Relaxed structures from a DFT study of BMe3 adsorbed on hydroxylated monoclinic HfO2(-111), with 2.3 terminal OH and 2.3 bridging OH per nm²

They can include metastable forms and reference structures, such as a clean host or a free molecule. Learned potentials proposed many of the starting structures, and made any amorphous part.

A slab (BC3H21Hf36O78), relaxed in r2SCAN+rVV10 with the first 45 atoms held:
139
Lattice="11.8704 0 0 -4.9449 11.0328 0 0 0 32" pbc="T T F"
H 5.751 0.775 5.004
H 0.148 4.439 5
H 6.411 8.122 5.001
O 6.536 0.742 5.556
O 0.933 4.409 5.553
O 7.196 8.091 5.554
H 7.313 2.317 5.789
H 1.708 5.995 5.787
H -3.897 9.674 5.787
O 7.827 3.063 6.194
O 2.221 6.74 6.193
O -3.384 10.418 6.194
O 10.59 0.437 6.717
O 4.985 4.115 6.717
O -0.62 7.793 6.717
O 4.18 0.523 6.891
O -1.425 4.201 6.891
O 4.84 7.878 6.891
O 1.743 1.992 7.309
Hf 9.5 2.307 7.263
O 8.008 5.67 7.308
Hf 3.895 5.984 7.263
O 2.403 9.348 7.307
Hf -1.71 9.662 7.263
Hf 6.26 0.164 7.485
O 8.253 0.694 7.528
Hf 3.756 2.563 7.468
Hf 0.655 3.841 7.484
O 2.648 4.372 7.528
Hf -1.849 6.241 7.467
Hf 6.92 7.519 7.484
O -2.957 8.05 7.527
Hf 4.416 9.918 7.467
Hf 0.508 0.409 7.787
Hf 6.774 4.087 7.787
Hf 1.168 7.764 7.787
O 5.817 2.115 8.188
O 0.213 5.793 8.187
O 6.478 9.47 8.187
O -0.555 2.245 8.378
O 5.71 5.923 8.378
O 0.104 9.6 8.378
O 8.502 3.201 8.729
O 2.897 6.879 8.728
O -2.708 10.556 8.728
O 3.704 2.771 9.433
O -1.906 6.453 9.433
O 4.362 10.13 9.439
O 6.62 0.146 9.795
O 1.01 3.828 9.78
O 7.273 7.511 9.792
O 0.205 0.297 9.944
O 6.472 3.978 9.941
O 0.863 7.656 9.938
Hf 5.497 1.976 10.297
Hf -0.114 5.654 10.293
Hf 6.141 9.339 10.308
Hf -0.266 2.28 10.543
Hf 5.998 5.96 10.547
Hf 0.393 9.635 10.548
O 4.225 0.414 10.602
O -1.386 4.092 10.593
O 4.881 7.766 10.605
O 9.634 1.675 10.698
O 4.026 5.36 10.683
O -1.589 9.037 10.679
Hf -2.695 10.855 10.747
Hf 8.513 3.492 10.751
Hf 2.904 7.171 10.753
Hf 8.372 0.108 11.009
Hf 2.758 3.801 10.979
Hf -2.85 7.473 10.986
O 1.778 1.8 11.343
O 8.035 5.475 11.35
O 2.424 9.146 11.36
O 7.242 1.947 11.51
O 1.627 5.627 11.498
O -3.976 9.309 11.52
O 4.55 3 11.846
O -1.063 6.677 11.849
O 5.192 10.309 11.886
O -0.255 2.599 12.559
O 6.004 6.256 12.584
O 0.369 9.895 12.58
O 8.811 3.543 12.914
O 3.2 7.185 12.913
O -2.377 10.886 12.907
O 2.435 3.671 13.077
O -3.187 7.348 13.096
O 3.083 11.009 13.106
Hf 1.482 1.702 13.488
Hf 7.75 5.356 13.498
Hf 2.125 9.031 13.507
O 0.238 0.123 13.833
O 5.598 1.393 13.752
Hf 7.597 1.93 13.803
Hf 4.499 3.215 13.809
O -0.007 5.082 13.755
Hf 1.988 5.605 13.812
Hf -1.109 6.892 13.812
Hf -3.616 9.321 13.753
O 6.289 8.757 13.882
Hf 5.15 10.576 13.882
Hf -1.253 3.478 14.031
O 6.511 3.771 13.972
O 0.9 7.452 14.003
Hf 4.999 7.146 14.05
Hf -0.591 10.833 14.05
O 9.671 1.592 14.365
O 4.066 5.25 14.408
O -1.57 8.913 14.414
O 3.9 8.973 14.549
O 3.265 1.669 14.565
O -2.345 5.35 14.578
O 0.42 2.697 15.087
O 6.67 6.311 15.102
O 1.079 10.065 15.101
H 0.936 3.433 15.511
H 1.6 10.808 15.506
O 7.334 1.327 15.724
O 1.707 5.001 15.729
H 7.114 6.848 15.771
O -3.752 9.22 15.853
H 11.257 0.419 16.095
H 5.206 9.985 16.142
H -2.862 9.064 16.193
H 8.115 1.271 16.282
H 2.478 4.972 16.302
C 5.989 10.571 16.659
H 5.881 7.756 17.207
B 7.21 9.625 17.157
H 5.456 10.962 17.533
H 1.709 0.298 17.612
C 6.679 8.237 17.793
H 7.472 7.492 17.945
C -3.621 10.424 18.096
H -2.756 9.814 18.389
H 6.242 8.413 18.781
H -4.092 10.744 19.031

A slab (BC3H21Hf36O78), relaxed in r2SCAN+rVV10 with the first 45 atoms held:
139
Lattice="11.8704 0 0 -4.9449 11.0328 0 0 0 32" pbc="T T F"
H 5.751 0.775 5.004
H 0.148 4.439 5
H 6.411 8.122 5.001
O 6.536 0.742 5.556
O 0.933 4.409 5.553
O 7.196 8.091 5.554
H 7.313 2.317 5.789
H 1.708 5.995 5.787
H -3.897 9.674 5.787
O 7.827 3.063 6.194
O 2.221 6.74 6.193
O -3.384 10.418 6.194
O 10.59 0.437 6.717
O 4.985 4.115 6.717
O -0.62 7.793 6.717
O 4.18 0.523 6.891
O -1.425 4.201 6.891
O 4.84 7.878 6.891
O 1.743 1.992 7.309
Hf 9.5 2.307 7.263
O 8.008 5.67 7.308
Hf 3.895 5.984 7.263
O 2.403 9.348 7.307
Hf -1.71 9.662 7.263
Hf 6.26 0.164 7.485
O 8.253 0.694 7.528
Hf 3.756 2.563 7.468
Hf 0.655 3.841 7.484
O 2.648 4.372 7.528
Hf -1.849 6.241 7.467
Hf 6.92 7.519 7.484
O -2.957 8.05 7.527
Hf 4.416 9.918 7.467
Hf 0.508 0.409 7.787
Hf 6.774 4.087 7.787
Hf 1.168 7.764 7.787
O 5.817 2.115 8.188
O 0.213 5.793 8.187
O 6.478 9.47 8.187
O -0.555 2.245 8.378
O 5.71 5.923 8.378
O 0.104 9.6 8.378
O 8.502 3.201 8.729
O 2.897 6.879 8.728
O -2.708 10.556 8.728
O 3.699 2.775 9.434
O -1.903 6.453 9.439
O 4.365 10.126 9.432
O 6.615 0.15 9.78
O 1.008 3.834 9.792
O 7.28 7.501 9.795
O 0.207 0.3 9.941
O 6.468 3.978 9.938
O 0.865 7.653 9.944
Hf 5.491 1.977 10.293
Hf -0.124 5.662 10.308
Hf 6.158 9.331 10.296
Hf -0.267 2.282 10.547
Hf 5.998 5.957 10.548
Hf 0.394 9.635 10.543
O 4.22 0.415 10.593
O -1.384 4.088 10.605
O 4.885 7.769 10.602
O 9.631 1.682 10.684
O 4.016 5.36 10.679
Hf 2.91 7.178 10.746
O -1.577 9.031 10.698
Hf 8.509 3.494 10.754
Hf -2.697 10.847 10.75
Hf 8.363 0.123 10.979
Hf 2.756 3.796 10.986
Hf -2.839 7.463 11.009
O 1.77 1.797 11.35
O 2.438 9.155 11.342
O 8.029 5.469 11.36
O 7.232 1.949 11.498
O 1.629 5.631 11.52
O -3.968 9.302 11.51
O 4.542 3 11.849
O 5.211 10.355 11.845
O -1.073 6.632 11.885
O -0.261 2.579 12.583
O 5.975 6.218 12.579
O 0.405 9.954 12.559
O 8.806 3.507 12.913
O 3.228 7.209 12.907
O -2.399 10.898 12.913
O 2.419 3.671 13.095
O -3.182 7.332 13.107
O 3.096 11.026 13.077
Hf 1.485 1.679 13.498
Hf 7.73 5.353 13.507
Hf 2.142 9.057 13.488
O 5.599 1.404 13.755
Hf 7.594 1.927 13.812
Hf 4.496 3.215 13.812
Hf 1.989 5.644 13.752
O 0.898 7.479 13.833
O 6.259 8.748 13.751
Hf -3.613 9.286 13.803
Hf 5.159 10.57 13.809
O 0.024 5.08 13.881
Hf -1.115 6.899 13.882
O 0.246 0.094 13.972
Hf -1.266 3.468 14.05
O 6.506 3.774 14.002
Hf -0.592 10.834 14.031
Hf 5.014 7.156 14.05
O 9.672 1.573 14.408
O 4.036 5.236 14.412
O -1.54 8.947 14.366
O -2.365 5.295 14.549
O 3.261 1.673 14.577
O 3.926 9.024 14.565
O 0.406 2.635 15.102
O 6.685 6.387 15.101
O 1.08 10.053 15.086
H 7.205 7.131 15.506
H 1.596 10.788 15.511
O 7.313 1.323 15.729
O -3.876 8.683 15.724
H 0.853 3.174 15.768
O 1.856 5.543 15.851
H -1.051 6.296 16.139
H 0.044 7.769 16.091
H 2.746 5.388 16.189
H 8.084 1.294 16.302
H -3.096 8.628 16.282
C -0.275 6.889 16.657
H -0.363 4.074 17.216
B 0.953 5.951 17.157
H -0.811 7.28 17.529
H 2.375 7.663 17.59
C 0.432 4.562 17.799
H 1.231 3.824 17.953
C 1.996 6.759 18.084
H 2.866 6.154 18.373
H -0.004 4.737 18.788
H 1.532 7.084 19.02

A slab (BC3H21Hf36O78), relaxed in r2SCAN+rVV10 with the first 45 atoms held:
139
Lattice="11.8704 0 0 -4.9449 11.0328 0 0 0 32" pbc="T T F"
H 5.751 0.775 5.004
H 0.148 4.439 5
H 6.411 8.122 5.001
O 6.536 0.742 5.556
O 0.933 4.409 5.553
O 7.196 8.091 5.554
H 7.313 2.317 5.789
H 1.708 5.995 5.787
H -3.897 9.674 5.787
O 7.827 3.063 6.194
O 2.221 6.74 6.193
O -3.384 10.418 6.194
O 10.59 0.437 6.717
O 4.985 4.115 6.717
O -0.62 7.793 6.717
O 4.18 0.523 6.891
O -1.425 4.201 6.891
O 4.84 7.878 6.891
O 1.743 1.992 7.309
Hf 9.5 2.307 7.263
O 8.008 5.67 7.308
Hf 3.895 5.984 7.263
O 2.403 9.348 7.307
Hf -1.71 9.662 7.263
Hf 6.26 0.164 7.485
O 8.253 0.694 7.528
Hf 3.756 2.563 7.468
Hf 0.655 3.841 7.484
O 2.648 4.372 7.528
Hf -1.849 6.241 7.467
Hf 6.92 7.519 7.484
O -2.957 8.05 7.527
Hf 4.416 9.918 7.467
Hf 0.508 0.409 7.787
Hf 6.774 4.087 7.787
Hf 1.168 7.764 7.787
O 5.817 2.115 8.188
O 0.213 5.793 8.187
O 6.478 9.47 8.187
O -0.555 2.245 8.378
O 5.71 5.923 8.378
O 0.104 9.6 8.378
O 8.502 3.201 8.729
O 2.897 6.879 8.728
O -2.708 10.556 8.728
O 3.704 2.772 9.433
O -1.906 6.453 9.433
O 4.362 10.13 9.439
O 6.62 0.146 9.795
O 1.01 3.828 9.78
O 7.274 7.511 9.792
O 0.205 0.298 9.944
O 6.473 3.978 9.941
O 0.863 7.656 9.938
Hf 5.498 1.977 10.297
Hf -0.114 5.655 10.293
Hf 6.141 9.34 10.308
Hf -0.266 2.28 10.543
Hf 5.998 5.96 10.547
Hf 0.393 9.635 10.548
O 4.225 0.415 10.602
O -1.385 4.092 10.593
O 4.881 7.766 10.605
O 9.634 1.676 10.699
O 4.026 5.36 10.684
O -1.589 9.038 10.679
Hf -2.695 10.856 10.746
Hf 8.514 3.493 10.751
Hf 2.904 7.171 10.753
Hf 8.372 0.108 11.009
Hf 2.758 3.801 10.98
Hf -2.849 7.473 10.986
O 1.778 1.8 11.343
O 8.036 5.475 11.351
O 2.424 9.146 11.36
O 7.243 1.947 11.51
O 1.627 5.627 11.498
O -3.976 9.309 11.52
O 4.551 3.001 11.846
O -1.063 6.677 11.849
O 5.192 10.309 11.886
O -0.255 2.599 12.559
O 6.005 6.256 12.584
O 0.37 9.897 12.579
O 8.811 3.543 12.914
O 3.201 7.185 12.912
O -2.377 10.887 12.907
O 2.436 3.671 13.077
O -3.186 7.349 13.096
O 3.084 11.01 13.107
Hf 1.482 1.703 13.489
Hf 7.75 5.357 13.499
Hf 2.125 9.031 13.507
O 0.238 0.124 13.833
O 5.599 1.394 13.752
Hf 7.597 1.931 13.803
Hf 4.499 3.216 13.809
O -0.006 5.082 13.755
Hf 1.988 5.605 13.812
Hf -1.109 6.893 13.812
Hf -3.615 9.322 13.752
O 6.29 8.758 13.882
Hf 5.15 10.577 13.883
Hf -1.252 3.479 14.032
O 6.511 3.772 13.973
Hf 4.999 7.146 14.049
O 0.901 7.452 14.002
Hf -0.591 10.834 14.051
O 9.671 1.592 14.366
O 4.067 5.251 14.408
O -1.568 8.913 14.412
O 3.9 8.973 14.549
O 3.265 1.669 14.565
O -2.344 5.351 14.578
O 0.42 2.698 15.087
O 6.672 6.314 15.103
O 1.08 10.065 15.101
H 0.936 3.433 15.512
H 1.6 10.808 15.507
O 7.334 1.328 15.724
O 1.708 5.002 15.73
H 7.119 6.854 15.768
O -3.745 9.227 15.852
H 11.245 0.412 16.09
H 5.221 9.96 16.143
H -2.855 9.068 16.189
H 8.114 1.273 16.284
H 2.478 4.973 16.303
C 5.99 10.563 16.659
H 5.946 7.746 17.247
B 7.231 9.643 17.16
H 5.452 10.952 17.53
H 1.71 0.344 17.561
C 6.734 8.255 17.823
H 7.546 7.532 17.981
C -3.599 10.475 18.069
H -2.72 9.884 18.359
H 6.297 8.434 18.811
H -4.059 10.807 19.004

A slab (BC3H21Hf36O78), relaxed in r2SCAN+rVV10 with the first 45 atoms held:
139
Lattice="11.8704 0 0 -4.9449 11.0328 0 0 0 32" pbc="T T F"
H 5.751 0.775 5.004
H 0.148 4.439 5
H 6.411 8.122 5.001
O 6.536 0.742 5.556
O 0.933 4.409 5.553
O 7.196 8.091 5.554
H 7.313 2.317 5.789
H 1.708 5.995 5.787
H -3.897 9.674 5.787
O 7.827 3.063 6.194
O 2.221 6.74 6.193
O -3.384 10.418 6.194
O 10.59 0.437 6.717
O 4.985 4.115 6.717
O -0.62 7.793 6.717
O 4.18 0.523 6.891
O -1.425 4.201 6.891
O 4.84 7.878 6.891
O 1.743 1.992 7.309
Hf 9.5 2.307 7.263
O 8.008 5.67 7.308
Hf 3.895 5.984 7.263
O 2.403 9.348 7.307
Hf -1.71 9.662 7.263
Hf 6.26 0.164 7.485
O 8.253 0.694 7.528
Hf 3.756 2.563 7.468
Hf 0.655 3.841 7.484
O 2.648 4.372 7.528
Hf -1.849 6.241 7.467
Hf 6.92 7.519 7.484
O -2.957 8.05 7.527
Hf 4.416 9.918 7.467
Hf 0.508 0.409 7.787
Hf 6.774 4.087 7.787
Hf 1.168 7.764 7.787
O 5.817 2.115 8.188
O 0.213 5.793 8.187
O 6.478 9.47 8.187
O -0.555 2.245 8.378
O 5.71 5.923 8.378
O 0.104 9.6 8.378
O 8.502 3.201 8.729
O 2.897 6.879 8.728
O -2.708 10.556 8.728
O 3.701 2.771 9.44
O -1.907 6.443 9.433
O 4.36 10.12 9.433
O 6.611 0.153 9.789
O 1.011 3.823 9.791
O 7.274 7.504 9.786
O 0.206 0.299 9.938
O 6.47 3.976 9.941
O 0.863 7.655 9.939
Hf 5.486 1.981 10.305
Hf -0.112 5.654 10.294
Hf 6.154 9.332 10.295
Hf -0.268 2.277 10.542
Hf 5.998 5.954 10.546
O 4.223 0.413 10.611
O -1.382 4.091 10.615
O 4.886 7.769 10.616
Hf 0.39 9.636 10.556
O 9.622 1.683 10.672
O 4.024 5.356 10.68
Hf 2.907 7.172 10.747
O -1.584 9.036 10.68
Hf 8.51 3.496 10.751
Hf -2.695 10.849 10.754
Hf 8.36 0.12 10.979
Hf 2.762 3.793 10.998
Hf -2.849 7.473 10.984
O 2.427 9.152 11.343
O 1.771 1.79 11.358
O 8.036 5.472 11.355
O 7.231 1.95 11.514
O 1.635 5.628 11.5
O -3.971 9.309 11.506
O -1.058 6.683 11.84
O 5.213 10.363 11.842
O 4.549 2.994 11.877
O -0.285 2.53 12.569
O 5.991 6.215 12.576
O 0.375 9.909 12.592
O 8.797 3.524 12.918
O 3.204 7.204 12.91
O -2.39 10.879 12.937
O 2.421 3.66 13.093
O -3.18 7.335 13.082
O 3.088 11.014 13.073
Hf 1.461 1.68 13.503
Hf 7.733 5.357 13.512
Hf 2.137 9.034 13.491
O -0.013 5.067 13.723
O 6.265 8.749 13.738
O 5.583 1.39 13.808
Hf 7.588 1.921 13.798
Hf 1.984 5.613 13.793
Hf -1.11 6.883 13.803
Hf -3.613 9.28 13.803
Hf 5.158 10.566 13.804
Hf 4.487 3.216 13.857
O 0.245 0.093 14.008
Hf -1.265 3.473 14.025
O 6.511 3.769 14.007
Hf 5.008 7.152 14.031
O 0.9 7.45 13.973
Hf -0.599 10.807 14.096
O 9.665 1.569 14.395
O 4.052 5.263 14.396
O -1.54 8.903 14.411
O 3.222 1.674 14.593
O -2.344 5.338 14.572
O 3.933 9.018 14.561
O 0.403 2.721 15.084
O 6.68 6.392 15.1
O 1.149 10.034 15.076
H 0.916 3.463 15.491
H 7.196 7.141 15.5
H 1.672 10.779 15.475
O 7.356 1.291 15.73
O 1.674 5.071 15.727
O -3.897 8.696 15.735
H 8.171 1.254 16.237
H 5.5 2.528 16.326
H 2.448 5.051 16.296
H -3.101 8.622 16.268
H 4.274 3.847 16.483
H -1.953 10.691 16.588
H -0.175 11.013 16.59
C 4.611 2.874 16.866
C 3.803 0.257 17.022
B 3.467 1.801 17.033
H 1.254 1.56 17.332
H 1.779 3.245 17.51
C 2.079 2.205 17.641
H 4.992 3.117 17.868
H -1.073 10.926 18.055
H 2.194 2.051 18.725
